Relaxed crystal structures

Zr3SnO8 (P-43m), relaxed in HSE06:
{"group": "P-43m", "cell": {"a": 5.11}, "sites": [["Zr", "3c", 0, 0.5, 0.5], ["Sn", "1a", 0, 0, 0], ["O", "4e", 0.2219, 0.2219, 0.2219], ["O", "4e", 0.7108, 0.7108, 0.7108]]}

Sn2Te3 (R-3m), relaxed in HSE06:
{"group": "R-3m", "cell": {"a": 4.234, "c": 31.039}, "sites": [["Sn", "6c", 0, 0, 0.3964], ["Te", "3a", 0, 0, 0], ["Te", "6c", 0, 0, 0.217]]}

Ca2PtO4 (Pbam), relaxed in HSE06:
{"group": "Pbam", "cell": {"a": 5.723, "b": 9.54, "c": 3.205}, "sites": [["Pt", "2a", 0, 0, 0], ["Ca", "4h", 0.078, 0.3155, 0.5], ["O", "4h", 0.2115, 0.0466, 0.5], ["O", "4g", 0.3649, 0.3048, 0]]}
